Relaxed surfaces of NaGdCu2P2 (P-3m1)

Miller indices refer to the conventional cell with roughly a = 4.0 Å, c = 8.0 Å. A slab's termination, or an adsorbate's site, needn't be the most stable one. Unless it was free, the lattice is the bulk crystal's, which may come from another functional.

A (0001) slab (4 Cu, 2 Gd, 2 Na and 4 P atoms, net moment 14.1 μB), relaxed in r2SCAN:
12
Lattice="3.9842 0 0 0 6.9008 0 0 0 23.28" pbc="T T F"
Na 0 6.848 8.018
Cu 0 2.332 9.646
P 1.992 1.147 9.746
Cu 1.992 5.729 9.731
P 0 4.609 9.865
Gd 1.992 3.437 11.6
Gd 0 0.014 11.68
P 1.992 5.742 13.415
P 0 2.303 13.534
Cu 0 4.622 13.549
Cu 1.992 1.119 13.634
Na 1.992 3.503 15.262

A (0001) slab with S added as an adsorbate (8 Cu, 4 Gd, 4 Na, 8 P and 1 S atoms, net moment 28.2 μB), relaxed in r2SCAN with the first 14 atoms held:
25
Lattice="3.9842 6.9008 0 -3.9842 6.9008 0 0 0 23.28" pbc="T T F"
Na 0 6.848 6.768
Na 0 13.749 6.768
Cu 0 2.332 8.396
Cu 0 9.232 8.396
Cu -1.992 5.729 8.481
Cu 1.992 5.729 8.481
P -1.992 8.048 8.496
P 1.992 8.048 8.496
P 0 4.609 8.615
P 0 11.51 8.615
Gd -1.992 10.338 10.35
Gd 1.992 10.338 10.35
Gd 0 0.014 10.43
Gd 0 6.914 10.43
P 2.005 5.741 12.147
P 0.003 2.307 12.183
P -1.992 5.74 12.155
Cu 0.007 4.627 12.253
P -0.005 9.23 12.282
Cu 0.012 11.528 12.307
Cu 1.958 8.016 12.392
Cu -1.962 8.009 12.483
Na -1.98 3.549 14.158
Na 2.093 3.681 14.2
S 0.153 1.835 14.296

A (0001) slab with S added as an adsorbate (8 Cu, 4 Gd, 4 Na, 8 P and 1 S atoms, net moment 28.2 μB), relaxed in r2SCAN with the first 14 atoms held:
25
Lattice="3.9842 6.9008 0 -3.9842 6.9008 0 0 0 23.28" pbc="T T F"
Na 0 6.848 6.768
Na 0 13.749 6.768
Cu 0 2.332 8.396
Cu 0 9.232 8.396
Cu -1.992 5.729 8.481
Cu 1.992 5.729 8.481
P -1.992 8.048 8.496
P 1.992 8.048 8.496
P 0 4.609 8.615
P 0 11.51 8.615
Gd -1.992 10.338 10.35
Gd 1.992 10.338 10.35
Gd 0 0.014 10.43
Gd 0 6.914 10.43
P 2 5.728 12.111
P -0.014 2.301 12.229
P -1.995 5.746 12.194
P 0.013 9.192 12.249
Cu 1.997 7.993 12.342
Cu 0.004 11.497 12.283
Cu -1.996 8.058 12.366
Cu 0.008 4.619 12.477
Na 1.968 3.528 14.099
S -1.336 5.68 14.248
Na 1.962 10.024 14.237
